Relaxed structures: TlNi3O6

Films of TlNi3O6 were cut with (010) or (100) faces. Each has the bulk's composition, and bare surfaces. Indices refer to the conventional cell of the ordered crystal (C2/m). The in-plane lattice was held at the bulk's, and all atoms relaxed.

The (010) surface of TlNi3O6 (C2/m), 12.7 Å film, spin-polarized, relaxed in PBEsol:
30
Lattice="6.5448 0.0005 0 -1.2155 4.7175 0 0 0 24.2638" pbc="T T F"
O 3.918 1.128 6.575
O 1.411 3.59 6.575
Ni 2.665 2.359 6.675
Tl -0.608 2.359 7.815
Ni 3.272 0 7.895
O 1.886 1.252 7.972
O 3.443 3.466 7.972
O 3.983 1.038 9.334
Ni 2.665 2.359 9.319
O 1.346 3.68 9.334
Ni 3.272 0 10.718
O 1.944 1.33 10.729
O 3.386 3.388 10.729
Tl 0 0 12.132
O 3.989 1.027 12.132
Ni 2.665 2.359 12.132
O 1.34 3.691 12.132
Ni 3.272 0 13.546
O 1.944 1.33 13.535
O 3.386 3.388 13.535
O 3.983 1.038 14.93
Ni 2.665 2.359 14.944
O 1.346 3.68 14.93
O 1.886 1.252 16.292
O 3.443 3.466 16.292
Ni 3.272 0 16.369
Tl -0.608 2.359 16.449
Ni 2.665 2.359 17.589
O 3.918 1.128 17.689
O 1.411 3.59 17.689

The (100) surface of TlNi3O6 (C2/m), 9.4 Å film, spin-polarized, relaxed in PBEsol:
40
Lattice="8.4454 0 0 0 6.5448 0 0 0 22.1313" pbc="T T F"
O 1.408 2.182 6.442
O 7.037 2.182 6.442
O 4.223 2.064 6.466
Tl 4.223 6.201 7.186
Ni 0 2.592 7.461
Ni 2.804 2.621 7.467
Ni 5.641 2.621 7.467
O 1.398 3.277 8.532
O 4.223 3.289 8.512
O 7.047 3.277 8.532
O 0 1.196 8.945
O 2.829 1.205 8.941
O 5.616 1.205 8.941
Ni 1.41 1.984 9.875
Ni 4.223 2.011 9.869
Ni 7.035 1.984 9.875
Tl 0 5.26 9.918
O 0 2.744 10.846
O 2.81 2.775 10.841
O 5.636 2.775 10.841
O 1.413 0.73 11.29
O 7.032 0.73 11.29
O 4.223 0.761 11.285
Tl 4.223 4.79 12.213
Ni 0 1.494 12.263
Ni 2.812 1.521 12.257
Ni 5.633 1.521 12.257
O 1.393 2.3 13.191
O 4.223 2.309 13.186
O 7.052 2.3 13.191
O 0 0.216 13.619
O 2.825 0.228 13.599
O 5.621 0.228 13.599
Ni 1.419 0.885 14.664
Ni 4.223 0.913 14.67
Ni 7.027 0.885 14.664
Tl 0 3.849 14.945
O 2.814 1.323 15.69
O 5.631 1.323 15.69
O 0 1.441 15.666

The (100) surface of TlNi3O6 (C2/m), 9.4 Å film, spin-polarized, relaxed in r2SCAN:
40
Lattice="8.4189 0 0 0 6.6998 0 0 0 22.1313" pbc="T T F"
O 4.209 2.111 6.466
O 1.392 2.16 6.46
O 7.027 2.16 6.46
Tl 4.209 6.434 7.041
Ni 0 2.596 7.486
Ni 2.795 2.67 7.49
Ni 5.624 2.67 7.49
O 4.209 3.34 8.541
O 1.385 3.325 8.557
O 7.034 3.325 8.557
O 2.815 1.244 8.94
O 5.604 1.244 8.94
O 0 1.225 8.968
Ni 1.406 2.028 9.881
Ni 7.013 2.028 9.881
Ni 4.209 2.051 9.868
Tl 0 5.365 9.961
O 2.8 2.82 10.844
O 5.619 2.82 10.844
O 0 2.789 10.859
O 1.409 0.769 11.288
O 4.209 0.799 11.273
O 7.01 0.769 11.288
Tl 4.209 4.923 12.17
Ni 0 1.538 12.263
Ni 2.804 1.561 12.25
Ni 5.615 1.561 12.25
O 1.395 2.345 13.191
O 7.024 2.345 13.191
O 4.209 2.363 13.164
O 0 0.248 13.59
O 2.824 0.263 13.574
O 5.595 0.263 13.574
Ni 1.414 0.919 14.641
Ni 7.005 0.919 14.641
Ni 4.209 0.993 14.645
Tl 0 3.854 15.09
O 2.818 1.428 15.671
O 5.601 1.428 15.671
O 0 1.477 15.665
